Relaxed point defects in Ag3SbS3 (P212121)

Each is one defect in a periodic cell, named by the atoms that it adds and removes. Nearby atoms may have rearranged, and its site needn't be the most stable one. Unless it was free, the lattice is the bulk crystal's, which may come from another functional.

One S vacancy (Ag36S35Sb12), relaxed in r2SCAN:
83
Lattice="7.2 8.6218 0 14.4001 8.6218 10.7038 21.6001 8.6218 -10.7038" pbc="T T T"
Sb 23.981 10.964 -7.983
Sb 26.298 15.208 -8.027
S 29.534 17.714 -7.958
Ag 20.387 9.973 -6.884
Ag 15.446 6.901 -6.652
S 24.889 14.367 -6.202
S 18.167 10.371 -6.088
S 32.508 19.036 -6
Ag 21.45 12.563 -5.468
Ag 28.571 13.488 -5.493
Ag 17.724 8.095 -5.264
S 14.075 7.457 -4.532
S 28.551 15.84 -4.494
Ag 12.275 5.826 -4.156
Ag 23.76 11.664 -4.248
Ag 17.098 11.555 -3.922
Ag 26.423 14.596 -3.93
Sb 21.051 10.926 -3.226
S 19.059 12.432 -2.787
S 25.807 12.463 -2.783
Sb 22.692 15.044 -2.815
S 31.725 16.671 -2.784
S 17.275 8.158 -2.726
Sb 34.762 19.321 -2.671
Sb 13.31 10.683 -2.607
Sb 29.914 14.964 -2.65
Ag 31.24 18.773 -1.599
Ag 11.764 6.99 -1.278
Ag 16.775 10.176 -1.333
Ag 26.169 15.808 -1.228
Ag 40.548 24.365 -1.169
S 22.079 11.626 -1.084
S 36.182 20.228 -0.86
S 14.185 6.929 -0.795
S 14.707 11.528 -0.761
S 6.959 7.036 -0.677
S 28.582 15.707 -0.72
Ag 18.626 12.152 -0.32
Ag 25.267 12.411 -0.311
Ag 3.792 3.731 -0.171
Ag 28.984 18.041 0.045
Ag 14.585 9.135 0.201
Ag 36.108 17.921 0.279
S 10.602 5.696 0.692
S 25.033 14.609 0.806
S 32.679 18.723 0.849
S 39.293 23.201 0.779
S 18.327 9.918 0.889
S 10.997 10.049 0.937
Ag 8.185 5.694 1.207
Ag 22.616 14.37 1.192
Ag 29.656 14.485 1.285
Ag 34.689 20.207 1.329
Ag 13.131 11.316 1.447
Ag 20.333 11.155 1.798
Sb 11.943 6.505 2.566
S 29.511 17.729 2.592
Sb 31.2 19.548 2.626
S 6.436 4.801 2.715
S 15.095 9.179 2.705
Sb 16.927 10.884 2.68
S 20.92 13.383 2.689
Sb 26.307 15.217 2.809
S 35.295 22.055 2.918
Ag 8.466 6.953 3.923
Ag 22.833 15.725 3.945
Ag 13.332 10.158 4.174
Ag 27.97 18.552 4.399
S 17.787 14.32 4.458
S 18.286 10.24 4.62
S 24.852 14.329 4.557
Ag 21.392 13.565 5.182
Ag 10.687 8.066 5.366
Ag 24.974 16.661 5.645
S 14.625 11.259 6.152
S 21.318 15.889 6.249
S 29.124 19.987 6.207
Ag 17.049 11.389 6.622
Ag 19.237 14.563 6.815
S 18.759 12.453 8.063
Sb 22.716 15.026 8.086
S 24.448 16.798 8.108
Ag 16.656 10.245 9.344
